Relaxed structures: Na3VBr6

One point defect at a time was put into Na3VBr6: Na vacancy (site 2 of 3); Br vacancy (site 2 of 3). The perfect cell has 30 atoms. Its lattice was held, and the atoms relaxed.

Na3VBr6 (C2), spin-polarized, relaxed in r2SCAN+D3(BJ)-ATM:
{"group": "C2", "cell": {"a": 7.106, "b": 12.071, "c": 6.969, "beta": 110.68}, "sites": [["Br", "4c", 0.2149, 0.6638, 0.7728], ["Br", "4c", 0.2273, 0.8119, 0.2311], ["Br", "4c", 0.2293, 0.5138, 0.2319], ["Na", "2a", 0, 0.3303, 0], ["Na", "2a", 0, 0.9995, 0], ["Na", "2b", 0, 0.8424, 0.5], ["V", "2a", 0, 0.6632, 0]]}

A neutral Na vacancy (site 2 of 3) in Na3VBr6 (C2), 30-atom cell, spin-polarized, relaxed in r2SCAN:
{"group": "C2", "cell": {"a": 13.511, "b": 12.138, "c": 11.723, "beta": 115.02}, "sites": [["Br", "4c", 0.0051, 0.003, 0.7832], ["Br", "4c", 0.0129, 0.6526, 0.256], ["Br", "4c", 0.0186, 0.3584, 0.2633], ["Br", "4c", 0.1463, 0.8556, 0.0731], ["Br", "4c", 0.148, 0.147, 0.0731], ["Br", "4c", 0.1658, 0.5023, 0.5488], ["Br", "4c", 0.1697, 0.5034, 0.1209], ["Br", "4c", 0.1842, 0.8539, 0.598], ["Br", "4c", 0.1852, 0.1512, 0.5902], ["Na", "2a", 0, 0.6634, 0], ["Na", "2b", 0, 0.3294, 0.5], ["Na", "4c", 0.1625, 0.8364, 0.3364], ["Na", "4c", 0.1644, 0.1676, 0.3295], ["Na", "4c", 0.1708, 0.8264, 0.8385], ["V", "2a", 0, 0.0085, 0], ["V", "4c", 0.1642, 0.5016, 0.3279]]}

A neutral Na vacancy (site 2 of 3) in Na3VBr6 (C2), 30-atom cell, spin-polarized, relaxed in PBEsol:
{"group": "C2", "cell": {"a": 13.541, "b": 12.02, "c": 11.675, "beta": 115.31}, "sites": [["Br", "4c", 0.0064, 0.0018, 0.7863], ["Br", "4c", 0.0157, 0.651, 0.2581], ["Br", "4c", 0.0189, 0.3592, 0.2629], ["Br", "4c", 0.1451, 0.8559, 0.0733], ["Br", "4c", 0.1459, 0.1476, 0.0733], ["Br", "4c", 0.1658, 0.5032, 0.5478], ["Br", "4c", 0.1681, 0.502, 0.1214], ["Br", "4c", 0.1865, 0.1502, 0.5909], ["Br", "4c", 0.1867, 0.8558, 0.5984], ["Na", "2a", 0, 0.6631, 0], ["Na", "2b", 0, 0.3305, 0.5], ["Na", "4c", 0.1627, 0.1676, 0.3294], ["Na", "4c", 0.1638, 0.837, 0.3356], ["Na", "4c", 0.1737, 0.8261, 0.8413], ["V", "2a", 0, 0.0081, 0], ["V", "4c", 0.1639, 0.5019, 0.3286]]}

A neutral Na vacancy (site 2 of 3) in Na3VBr6 (C2), 30-atom cell, spin-polarized, relaxed in r2SCAN+D3(BJ)-ATM:
{"group": "C2", "cell": {"a": 13.221, "b": 12.071, "c": 11.577, "beta": 114.76}, "sites": [["Br", "4c", 0.0067, 0.0036, 0.782], ["Br", "4c", 0.009, 0.6526, 0.256], ["Br", "4c", 0.0145, 0.3573, 0.26], ["Br", "4c", 0.1497, 0.8559, 0.0753], ["Br", "4c", 0.1504, 0.148, 0.0726], ["Br", "4c", 0.1638, 0.5033, 0.5489], ["Br", "4c", 0.1694, 0.5035, 0.118], ["Br", "4c", 0.1813, 0.8538, 0.597], ["Br", "4c", 0.1823, 0.1517, 0.5915], ["Na", "2a", 0, 0.6656, 0], ["Na", "2b", 0, 0.3257, 0.5], ["Na", "4c", 0.1624, 0.8359, 0.3368], ["Na", "4c", 0.1639, 0.1687, 0.33], ["Na", "4c", 0.172, 0.8241, 0.8395], ["V", "2a", 0, 0.0088, 0], ["V", "4c", 0.1633, 0.5015, 0.3271]]}

A neutral Br vacancy (site 2 of 3) in Na3VBr6 (C2), 30-atom cell, spin-polarized, relaxed in r2SCAN:
29
Lattice="1.1521 -6.0688 6.6566 1.1521 6.0688 6.6566 -9.6213 0 6.6972" pbc="T T T"
Br -0.014 0.033 4.987
Br -3.931 1.96 5.231
Br 0.206 3.839 5.199
Br -7.119 0.099 5.278
V 1.077 1.757 6.41
Na 1.095 -5.862 6.51
Na -2.417 4.012 6.637
Na -5.918 -2.062 6.723
Na 1.156 -2.055 6.685
Na -2.46 -0.002 6.745
V -6.016 1.971 6.742
Br -0.839 2.027 8.108
Br -4.519 -4.099 8.221
Br -1.381 -2.277 8.193
Br -8.134 1.997 8.223
Br -4.949 3.787 8.217
Br -4.964 0.152 8.281
Na -0.375 4.152 9.996
Na -3.623 -1.975 10.052
Br -2.356 0.17 11.816
Br 0.766 2.108 11.751
Br -5.919 -2.309 11.86
Br -6.318 2.058 11.914
Br -2.414 3.813 11.862
Na -4.84 -0.012 13.343
V -1.294 1.998 13.325
Br -7.364 0.227 14.838
Br -0.122 0.155 14.797
Na -6.052 -1.909 16.663

A neutral Br vacancy (site 2 of 3) in Na3VBr6 (C2), 30-atom cell, spin-polarized, relaxed in PBEsol:
29
Lattice="1.1481 -6.0102 6.6727 1.1481 6.0102 6.6727 -9.5554 0 6.7077" pbc="T T T"
Br 0.001 0.075 5.026
Br 0.239 3.78 5.221
Br -7.055 0.092 5.309
Br -3.924 1.911 5.25
V 1.082 1.741 6.432
Na 1.098 -5.778 6.512
Na -5.898 -2.055 6.789
Na -2.462 -0.004 6.8
V -5.974 1.938 6.761
Br -0.788 2.028 8.1
Br -1.38 -2.276 8.201
Br -8.058 1.983 8.243
Br -4.907 3.733 8.21
Br -4.95 0.162 8.32
Na -0.422 4.144 10.018
Na -3.604 -1.986 10.073
Br -2.314 0.194 11.818
Br 0.734 2.126 11.777
Br -5.873 -2.322 11.895
Br -6.297 2.027 11.942
Br -2.404 3.768 11.926
Na -1.26 -2.038 13.284
Na -4.782 -0.037 13.336
V -1.285 1.979 13.348
Na -8.399 -2.034 13.42
Br -0.123 0.167 14.789
Br -7.305 0.28 14.843
Br -3.311 1.913 14.896
Na -5.962 -1.893 16.698

A neutral Br vacancy (site 2 of 3) in Na3VBr6 (C2), 30-atom cell, spin-polarized, relaxed in r2SCAN+D3(BJ)-ATM:
29
Lattice="1.1284 -6.0357 6.5137 1.1284 6.0357 6.5137 -9.5311 0 6.572" pbc="T T T"
Br -0.009 0.028 4.836
Br -7.049 0.096 5.146
Br -3.889 1.94 5.094
Br 0.16 3.824 5.056
V 1.051 1.758 6.278
Na 1.076 -5.853 6.381
Na -2.406 3.992 6.499
Na -5.886 -2.05 6.624
Na -2.438 -0.018 6.588
V -5.959 1.962 6.608
Br -1.279 -5.88 8.009
Br -0.876 1.994 7.96
Br -4.495 -4.091 8.085
Br -1.358 -2.261 8.052
Br -8.067 1.976 8.089
Br -4.887 3.775 8.076
Br -4.915 0.158 8.156
Na -3.601 -1.938 9.844
Na -0.36 4.123 9.78
Br -2.353 0.172 11.529
Br 0.757 2.084 11.483
Br -5.9 -2.291 11.586
Br -2.435 3.79 11.587
Br -6.262 2.051 11.652
V -1.304 1.986 13.047
Na -8.395 -2.032 13.121
Na -4.817 -0.015 13.063
Br -7.303 0.235 14.589
Na -6.023 -1.872 16.316
